Relaxed point defects in Ga2Se3 (P21/m)

Each is one defect in a periodic cell, named by the atoms that it adds and removes. Nearby atoms may have rearranged, and its site needn't be the most stable one. Unless it was free, the lattice is the bulk crystal's, which may come from another functional.

One Se vacancy (Ga24Se35), relaxed in r2SCAN+D4:
59
Lattice="-5.6205 0 -10.6591 1.9768 0 -21.387 -12.2295 -11.4349 -10.6248" pbc="T T T"
Ga -12.623 -8.631 -38.371
Se -14.253 -10.482 -38.195
Se -12.018 -8.546 -35.974
Ga -13.584 -10.482 -35.74
Ga -14.255 -10.482 -33.32
Ga -7.948 -6.661 -32.876
Se -11.767 -10.482 -32.619
Se -8.485 -8.57 -31.399
Se -8.437 -4.722 -31.416
Ga -12.504 -8.619 -31.222
Ga -5.947 -4.752 -31.174
Se -11.565 -8.558 -29.1
Se -4.94 -4.783 -29.089
Se -4.956 -0.971 -29.134
Se -15.077 -10.482 -27.965
Ga -13.524 -8.576 -27.863
Se -8.476 -6.673 -27.931
Ga -6.907 -4.78 -27.855
Ga -14.608 -10.482 -25.521
Ga -7.971 -6.662 -25.501
Se -13.047 -8.589 -25.412
Se -6.435 -4.755 -25.406
Se -9.95 -6.86 -24.3
Se -3.341 -2.669 -24.335
Ga -2.297 -2.842 -22.263
Ga -15.568 -10.482 -22.157
Ga -8.906 -6.687 -22.229
Se -6.421 -6.643 -21.998
Se -13.09 -10.482 -21.882
Se -6.46 -2.833 -21.929
Se -9.336 -8.733 -20.972
Se -2.727 -0.796 -21.006
Se -9.426 -4.807 -20.723
Ga -0.275 -0.91 -20.597
Ga -6.935 -4.777 -20.481
Ga -13.609 -8.582 -20.388
Se -5.929 -4.746 -18.396
Se -12.661 -8.624 -18.275
Se -9.448 -6.663 -17.281
Se -2.839 -2.866 -17.315
Ga -7.895 -4.749 -17.162
Ga -1.295 -0.953 -17.238
Ga -2.363 -2.852 -14.872
Ga -8.972 -6.677 -14.838
Se -0.818 -0.94 -14.787
Se -7.424 -4.774 -14.712
Se -10.932 -10.482 -13.6
Se -10.924 -6.601 -13.581
Se -4.315 -2.928 -13.615
Ga -3.316 -2.868 -11.524
Se -7.409 -2.886 -11.304
Se -7.449 -6.697 -11.235
Se -3.852 -0.959 -10.047
Ga -1.38 -0.947 -9.763
Se -0.432 -0.906 -7.65
Se -3.844 -2.856 -6.579
Ga -2.371 -0.898 -6.359
Ga -3.339 -2.867 -4.148
Se -1.766 -0.983 -3.962
